Relaxed structures from a DFT study of the gas-phase abstraction Cu(iPr-amd) + CH3 → Cu(CH3CH(CH2)NC(CH3)NCH(CH3)CH3) + CH4; iPr-amd: N,N'-diisopropylacetamidinate

They can include metastable forms and fragments. Learned potentials proposed many of the starting structures.

A free molecule (8 C, 1 Cu, 16 H and 2 N atoms, doublet), relaxed in ωB97X-D3(BJ):
27
pbc="F F F"
Cu 0.967 -1.49 0.492
C 2.615 -0.589 1.066
H 3.352 -0.461 0.259
H 3.074 -1.061 1.947
C 1.836 0.695 1.43
H 1.986 1.464 0.648
C 2.168 1.286 2.792
H 1.987 0.534 3.577
H 3.227 1.589 2.836
H 1.539 2.165 3.011
N 0.441 0.183 1.409
C -0.388 0.4 0.345
C -0.759 1.801 -0.076
H -0.673 1.937 -1.164
H -0.117 2.531 0.435
H -1.803 2.007 0.211
N -0.809 -0.701 -0.22
C -1.727 -0.715 -1.353
H -2.321 0.216 -1.365
C -2.689 -1.891 -1.195
H -2.127 -2.839 -1.173
H -3.405 -1.931 -2.031
H -3.252 -1.81 -0.253
C -0.935 -0.807 -2.659
H -1.608 -0.846 -3.53
H -0.317 -1.72 -2.66
H -0.262 0.056 -2.778

The reactants' complex (9 C, 1 Cu, 20 H and 2 N atoms, doublet), relaxed in ωB97X-D3(BJ):
32
pbc="F F F"
Cu 0.232 -1.449 -0.676
C -0.33 1.905 1.244
H -1.422 2.009 1.341
H 0.055 2.778 0.704
H 0.095 1.9 2.258
C -0.002 0.618 0.53
N 0.495 0.539 -0.697
C 0.556 1.607 -1.674
H 0.85 2.547 -1.169
C -0.806 1.823 -2.342
H -0.762 2.623 -3.099
H -1.128 0.893 -2.838
H -1.573 2.094 -1.598
C 1.635 1.271 -2.702
H 1.733 2.075 -3.448
H 2.607 1.127 -2.207
H 1.38 0.337 -3.225
N -0.196 -0.586 1.053
C -0.685 -0.835 2.396
H -1.33 0.002 2.725
C 0.476 -0.965 3.387
H 1.131 -1.801 3.09
H 1.089 -0.051 3.402
H 0.112 -1.154 4.41
C -1.541 -2.102 2.379
H -0.936 -2.961 2.043
H -2.388 -1.989 1.686
H -1.936 -2.333 3.381
C 0.594 -2.341 -2.34
H -0.028 -1.932 -3.153
H 1.654 -2.231 -2.622
H 0.368 -3.418 -2.237
